Relaxed structures: F-43m GaP(110) on R-3 CaPdF6(01-12)

4 cells of GaP(110) on 3 of CaPdF6(01-12), with [001] along [01-1-1]; the film is strained by +5.0% and −1.3% in the plane and −1.3% along its normal. The learned potential PET-MAD placed the film on the substrate, for up to three pairs of terminations. DFT then relaxed up to 6 Å on each side of the interface, with the rest of the substrate held and the rest of the film rigid, and the same atoms of each slab alone.

The interface (15 Ca, 90 F, 40 Ga, 40 P and 15 Pd atoms), relaxed in r2SCAN+rVV10:
200
Lattice="0 5.7043 0 -15.1742 0 0 0 0 50.4" pbc="T T F"
F -11.739 5.679 6.573
F -6.681 5.679 6.573
F -1.623 5.679 6.573
F -14.136 0.579 7.59
F -9.078 0.579 7.59
F -4.02 0.579 7.59
F -13.316 3.657 7.565
F -8.258 3.657 7.565
F -3.2 3.657 7.565
Pd -12.595 5.327 8.206
Pd -7.537 5.327 8.206
Pd -2.479 5.327 8.206
Ca -15.08 2.443 8.333
Ca -10.022 2.443 8.333
Ca -4.964 2.443 8.333
F -11.893 1.287 8.849
F -6.835 1.287 8.849
F -1.777 1.287 8.849
F -11.06 4.363 8.817
F -6.002 4.363 8.817
F -0.944 4.363 8.817
F -13.442 4.961 9.921
F -8.384 4.961 9.921
F -3.326 4.961 9.921
F -14.287 2.137 10.363
F -9.229 2.137 10.363
F -4.171 2.137 10.363
F -10.807 0.155 11.408
F -5.749 0.155 11.408
F -0.691 0.155 11.408
F -11.645 2.762 11.359
F -6.587 2.762 11.359
F -1.529 2.762 11.359
Pd -10.116 1.829 12.031
Pd -5.058 1.829 12.031
Pd 0 1.829 12.031
Ca -12.645 4.681 12.031
Ca -7.587 4.681 12.031
Ca -2.529 4.681 12.031
F -14.486 3.507 12.643
F -9.428 3.507 12.643
F -4.369 3.507 12.643
F -13.63 0.909 12.691
F -8.572 0.909 12.691
F -3.514 0.909 12.691
F -10.971 1.52 13.715
F -5.913 1.52 13.715
F -0.855 1.52 13.715
F -11.79 4.38 14.109
F -6.732 4.38 14.109
F -1.674 4.38 14.109
F -14.189 4.991 15.134
F -9.131 4.991 15.134
F -4.073 4.991 15.134
F -13.334 2.394 15.181
F -8.276 2.394 15.181
F -3.218 2.394 15.181
Ca -10.116 1.219 15.794
Ca -5.058 1.219 15.794
Ca 0 1.219 15.794
Pd -12.645 4.071 15.794
Pd -7.587 4.071 15.794
Pd -2.529 4.071 15.794
F -11.957 0.045 16.406
F -6.899 0.045 16.406
F -1.84 0.045 16.406
F -11.101 3.152 16.453
F -6.043 3.152 16.453
F -0.985 3.152 16.453
F -13.5 3.762 17.478
F -8.442 3.762 17.478
F -3.384 3.762 17.478
F -14.319 0.919 17.872
F -9.261 0.919 17.872
F -4.203 0.919 17.872
F -11.66 1.529 18.897
F -6.602 1.529 18.897
F -1.544 1.529 18.897
F -10.805 4.636 18.944
F -5.747 4.636 18.944
F -0.689 4.636 18.944
Pd -5.047 0.596 19.545
Ca -2.516 3.459 19.536
Pd -15.172 0.613 19.573
Pd -10.1 0.609 19.556
Ca -12.631 3.475 19.564
Ca -7.528 3.462 19.655
F -4.34 2.264 20.166
F -3.514 5.385 20.228
F -9.269 2.217 20.254
F -14.417 2.258 20.288
F -8.543 5.374 20.332
F -13.679 5.35 20.443
F -5.892 0.204 21.213
F -0.892 0.375 21.238
F -10.914 0.311 21.252
F -11.425 3.184 21.467
F -1.767 3.44 21.626
F -5.628 2.751 22.371
F -8.097 3.741 22.383
Ca -9.097 0.101 22.652
Ca -14.492 0.299 22.836
F -13.296 4.124 23.119
Ca -4.933 0.613 23.239
F -12.685 1.449 23.158
F -2.981 1.692 23.275
Pd -11.695 3.083 23.371
F -7.151 0.536 23.462
Pd -1.957 3.302 23.534
F -3.546 4.417 23.471
F -10.102 2.007 23.581
F -0.376 2.2 23.623
F -10.695 4.679 23.716
Pd -6.862 3.091 23.801
F -0.906 4.87 23.861
F -5.309 2.371 25.005
F -12.081 3.106 25.316
F -8.222 3.206 25.33
F -1.983 3.146 25.492
F -6.299 5.311 25.604
P -14.348 0.592 26.348
P -2.983 0.416 26.407
P -10.477 0.491 26.389
Ga -8.664 1.9 26.646
Ga -12.382 1.791 26.709
Ga -1.152 1.804 26.725
Ga -4.721 1.854 26.835
P -6.678 0.56 26.868
Ga -14.324 4.91 28.273
Ga -10.501 4.89 28.339
P -12.417 3.471 28.412
P -1.042 3.461 28.436
Ga -2.922 4.908 28.392
P -8.653 3.386 28.494
P -4.804 3.466 28.502
Ga -6.763 4.748 28.616
P -14.313 0.562 30.3
P -10.55 0.556 30.328
P -2.913 0.576 30.348
Ga -12.435 2.021 30.309
Ga -1.016 2.016 30.324
P -6.736 0.6 30.391
Ga -8.672 1.974 30.372
Ga -4.8 1.991 30.36
P -12.421 3.431 32.237
P -8.628 3.431 32.237
P -4.834 3.431 32.237
P -1.04 3.431 32.237
Ga -14.318 4.857 32.237
Ga -10.524 4.857 32.237
Ga -6.731 4.857 32.237
Ga -2.937 4.857 32.237
P -14.318 0.579 34.133
P -10.524 0.579 34.133
P -6.731 0.579 34.133
P -2.937 0.579 34.133
Ga -12.421 2.005 34.133
Ga -8.628 2.005 34.133
Ga -4.834 2.005 34.133
Ga -1.04 2.005 34.133
P -12.421 3.431 36.029
P -8.628 3.431 36.029
P -4.834 3.431 36.029
P -1.04 3.431 36.029
Ga -14.318 4.857 36.029
Ga -10.524 4.857 36.029
Ga -6.731 4.857 36.029
Ga -2.937 4.857 36.029
P -14.318 0.579 37.924
P -10.524 0.579 37.924
P -6.731 0.579 37.924
P -2.937 0.579 37.924
Ga -12.421 2.005 37.924
Ga -8.628 2.005 37.924
Ga -4.834 2.005 37.924
Ga -1.04 2.005 37.924
P -12.421 3.411 39.829
P -8.627 3.411 39.829
P -4.834 3.411 39.829
P -1.04 3.411 39.829
Ga -14.316 4.846 39.797
Ga -10.522 4.846 39.797
Ga -6.729 4.846 39.797
Ga -2.935 4.846 39.797
P -14.319 0.59 41.703
P -10.526 0.59 41.703
P -6.732 0.59 41.703
P -2.939 0.59 41.703
Ga -12.42 2.005 41.778
Ga -8.627 2.005 41.778
Ga -4.833 2.005 41.778
Ga -1.04 2.005 41.778
Ga -14.323 4.478 43.165
Ga -10.53 4.478 43.165
Ga -6.736 4.478 43.165
Ga -2.943 4.478 43.165
P -12.427 3.312 43.766
P -8.634 3.312 43.766
P -4.84 3.312 43.766
P -1.047 3.312 43.766

The strained slab of F-43m GaP(110) alone (40 Ga and 40 P atoms), relaxed in r2SCAN+rVV10:
80
Lattice="0 5.7043 0 -15.1742 0 0 0 0 30.72" pbc="T T F"
P -14.315 0.483 6.674
P -10.521 0.484 6.674
P -6.728 0.484 6.674
P -2.934 0.483 6.673
Ga -12.418 1.649 7.276
Ga -8.624 1.649 7.276
Ga -4.83 1.649 7.276
Ga -1.037 1.649 7.276
P -12.414 3.465 8.738
P -8.62 3.464 8.738
P -4.827 3.464 8.738
P -1.033 3.464 8.738
Ga -14.309 4.881 8.664
Ga -10.515 4.88 8.664
Ga -6.721 4.88 8.664
Ga -2.928 4.88 8.664
P -14.309 0.582 10.614
P -10.516 0.582 10.614
P -6.722 0.582 10.614
P -2.929 0.582 10.613
Ga -12.41 2.016 10.645
Ga -8.617 2.016 10.645
Ga -4.823 2.016 10.645
Ga -1.03 2.016 10.645
P -12.412 3.454 12.518
P -8.619 3.454 12.518
P -4.825 3.454 12.518
P -1.032 3.454 12.518
Ga -14.309 4.88 12.518
Ga -10.516 4.88 12.518
Ga -6.722 4.88 12.518
Ga -2.929 4.88 12.518
P -14.309 0.602 14.413
P -10.516 0.602 14.413
P -6.722 0.602 14.413
P -2.929 0.602 14.413
Ga -12.412 2.028 14.413
Ga -8.619 2.028 14.413
Ga -4.825 2.028 14.413
Ga -1.032 2.028 14.413
P -12.412 3.454 16.309
P -8.619 3.454 16.309
P -4.825 3.454 16.309
P -1.032 3.454 16.309
Ga -14.309 4.88 16.309
Ga -10.516 4.88 16.309
Ga -6.722 4.88 16.309
Ga -2.929 4.88 16.309
P -14.309 0.602 18.205
P -10.516 0.602 18.205
P -6.722 0.602 18.205
P -2.929 0.602 18.205
Ga -12.412 2.028 18.205
Ga -8.619 2.028 18.205
Ga -4.825 2.028 18.205
Ga -1.032 2.028 18.205
P -12.412 3.434 20.109
P -8.619 3.434 20.109
P -4.825 3.434 20.109
P -1.032 3.434 20.109
Ga -14.307 4.869 20.078
Ga -10.514 4.869 20.078
Ga -6.72 4.869 20.078
Ga -2.926 4.869 20.078
P -14.311 0.613 21.984
P -10.517 0.613 21.984
P -6.723 0.613 21.984
P -2.93 0.613 21.984
Ga -12.412 2.028 22.058
Ga -8.618 2.028 22.058
Ga -4.825 2.028 22.058
Ga -1.031 2.028 22.058
Ga -14.315 4.501 23.446
Ga -10.521 4.501 23.446
Ga -6.728 4.501 23.446
Ga -2.934 4.501 23.446
P -12.419 3.335 24.047
P -8.625 3.335 24.047
P -4.832 3.335 24.047
P -1.038 3.335 24.047
